Relaxed point defects in CsBa7Ir12O38 (P1)

Each is one defect in a periodic cell, named by the atoms that it adds and removes. Nearby atoms may have rearranged, and its site needn't be the most stable one. Unless it was free, the lattice is the bulk crystal's, which may come from another functional.

One O vacancy (Ba14Cs2Ir24O75), relaxed in r2SCAN:
115
Lattice="-0.0004 9.4261 9.4251 -9.4818 0.0555 -9.4802 -28.4466 0.0551 -9.4789" pbc="T T T"
Ir -33.2 0.105 -15.714
O -31.269 0.183 -15.645
Ir -26.957 0.099 -14.208
O -33.173 1.4 -14.204
O -29.947 2.019 -14.116
O -28.457 0.085 -12.891
O -25.647 0.221 -12.751
Ba -34.664 3.342 -12.787
Ir -23.71 0.082 -12.714
O -28.381 3.396 -12.331
O -23.567 1.549 -11.403
Ba -30.25 1.891 -11.266
Ba -20.758 1.878 -11.266
O -30.42 4.691 -10.994
Ir -28.476 4.833 -11.001
O -33.187 4.783 -10.803
O -25.115 2.878 -9.574
O -31.722 6.736 -9.635
O -22.387 0.064 -9.491
O -12.902 0.071 -9.465
Ir -23.701 1.565 -9.462
Ir -14.223 1.566 -9.455
O -28.53 3.54 -9.526
Ir -31.697 4.811 -9.5
Ir -25.205 4.782 -9.491
O -28.472 6.116 -9.489
O -34.612 6.721 -9.448
O -22.236 2.865 -9.327
O -23.7 4.818 -8.19
Cs -27.086 1.418 -8.108
Cs -17.617 1.389 -8.13
O -26.527 4.728 -8.074
Ir -28.446 4.797 -7.996
O -30.396 4.949 -8.014
O -20.898 4.946 -8.018
Ba -30.233 7.73 -7.725
O -33.068 8.059 -7.599
O -23.787 1.471 -7.55
O -14.309 1.472 -7.536
O -28.579 3.386 -6.673
O -19.097 3.376 -6.686
O -28.327 6.244 -6.684
Ba -12.696 3.243 -6.315
O -12.32 0.126 -6.158
Ba -22.256 3.314 -6.239
Ba -25.19 6.238 -6.227
O -28.483 9.439 -6.048
O -29.946 7.556 -4.879
O -20.475 7.559 -4.882
O -17.572 1.958 -4.838
O -8.071 1.967 -4.832
Ir -19 3.272 -4.785
Ir -9.499 3.279 -4.77
O -14.183 4.719 -4.818
O -23.722 4.773 -4.76
O -20.293 4.779 -4.772
O -17.716 4.768 -4.786
O -10.799 4.782 -4.759
Ir -28.459 6.275 -4.757
Ir -18.993 6.271 -4.763
O -23.716 8.211 -4.784
Ir -29.963 9.499 -4.767
Ir -7.994 0.053 -4.734
O -14.222 1.334 -4.722
O -27.16 4.783 -4.748
O -10.982 1.977 -4.636
O -26.977 7.58 -4.619
O -15.03 5.562 -3.972
O -9.493 0.041 -3.422
O -6.675 0.164 -3.284
Ba -22.242 6.231 -3.292
O -31.256 9.416 -3.312
O -21.785 9.411 -3.321
Ir -4.739 0.043 -3.238
Ba -15.789 3.224 -3.235
Ba -12.693 6.298 -3.206
O -9.415 3.348 -2.845
O -19.082 6.225 -2.83
O -9.599 6.235 -2.825
Ba -17.032 7.588 -1.965
O -23.826 8.007 -2.013
O -14.304 8.04 -2
O -4.601 1.504 -1.92
Ba -26.634 7.706 -1.847
O -11.447 4.626 -1.501
O -17.048 4.835 -1.474
Ir -9.501 4.781 -1.523
O -7.55 4.869 -1.507
O -14.206 4.688 -1.289
O -12.75 6.673 -0.151
O -6.143 2.834 -0.095
O -9.54 3.485 -0.054
Ir -23.684 7.985 -0.066
Ir -14.195 7.986 -0.056
O -24.967 9.462 -0.112
O -15.476 9.46 -0.104
Ir -12.724 4.74 -0.006
Ir -6.245 4.732 -0.029
O -9.499 6.069 -0.01
O -15.631 6.657 0.029
O -3.281 2.821 0.155
O -4.741 4.778 1.279
O -7.563 4.675 1.391
Ir -9.476 4.738 1.482
Ba -11.277 7.674 1.766
O -14.113 7.988 1.89
O -9.367 6.197 2.784
Ba -6.297 6.281 3.182
Ir -14.253 9.459 3.197
O -16.151 9.353 3.298
O -6.659 9.351 3.289
O -9.526 9.41 3.428
O -4.71 8.191 4.679
Ir -11.001 9.45 4.714
O -8.047 7.537 4.823
